Relaxed surfaces of TaN (P-6m2)

Miller indices refer to the conventional cell with roughly a = 2.9 Å, c = 2.9 Å. A slab's termination, or an adsorbate's site, needn't be the most stable one. Unless it was free, the lattice is the bulk crystal's, which may come from another functional.

A (11-20) slab with N2 beyond the crystal's formula (16 N and 14 Ta atoms), relaxed in r2SCAN:
30
Lattice="5.0855 0 0 0 5.7692 0 0 0 25.1764" pbc="T T F"
Ta 4.751 0 7.584
N 3.427 1.378 7.657
N 3.427 4.391 7.657
Ta 2.587 2.885 8.815
Ta 2.494 0 8.993
N 0.901 1.377 8.966
N 0.901 4.392 8.966
Ta 0.058 2.885 10.313
Ta 0.012 0 10.403
N 3.402 1.477 10.392
N 3.402 4.292 10.392
N 0.86 1.461 11.85
Ta 2.567 2.885 11.839
N 0.86 4.308 11.85
Ta 2.551 0 11.878
Ta 0.008 0 13.298
N 3.403 1.461 13.327
Ta 0.024 2.885 13.337
N 3.403 4.308 13.327
Ta 2.555 0 14.773
N 0.859 1.477 14.784
N 0.859 4.292 14.784
Ta 2.601 2.885 14.864
Ta 5.037 0 16.184
N 3.444 1.377 16.21
N 3.444 4.392 16.21
Ta 0.044 2.885 16.362
N 0.884 1.378 17.519
N 0.884 4.391 17.519
Ta 2.208 0 17.593

A (11-20) slab (10 N and 10 Ta atoms), relaxed in r2SCAN:
20
Lattice="2.8846 0 0 0 5.0855 0 0 0 28.1126" pbc="T T F"
Ta 0 4.972 7.537
N 1.442 3.511 7.603
N 1.442 0.865 8.894
Ta 0 2.548 8.887
N 1.442 3.377 10.394
Ta 0 5.084 10.386
Ta 0 2.535 11.848
N 1.442 0.844 11.855
N 1.442 3.388 13.319
Ta 0 5.083 13.324
N 1.442 0.846 14.794
Ta 0 2.54 14.788
N 1.442 3.386 16.257
Ta 0 5.078 16.264
N 1.442 0.835 17.719
Ta 0 2.541 17.726
Ta 0 0.006 19.226
N 1.442 3.408 19.218
N 1.442 0.968 20.509
Ta 0 2.429 20.576

A (11-20) slab with N2 beyond the crystal's formula (11 N and 9 Ta atoms), relaxed in r2SCAN:
20
Lattice="2.8846 0 0 0 5.0855 0 0 0 29.5806" pbc="T T F"
N 0.288 3.069 7.554
Ta 1.731 2.576 8.623
N 1.731 0.67 9.04
Ta 0.288 0.044 10.318
N 1.731 3.501 10.514
N 1.731 0.913 11.84
Ta 0.288 2.611 11.839
Ta 0.288 0.063 13.317
N 1.731 3.449 13.329
N 1.731 0.903 14.79
Ta 0.288 2.602 14.79
Ta 0.288 0.063 16.264
N 1.731 3.449 16.252
N 1.731 0.913 17.74
Ta 0.288 2.611 17.742
N 1.731 3.501 19.066
Ta 0.288 0.044 19.263
N 1.731 0.67 20.54
Ta 1.731 2.576 20.957
N 0.288 3.069 22.027
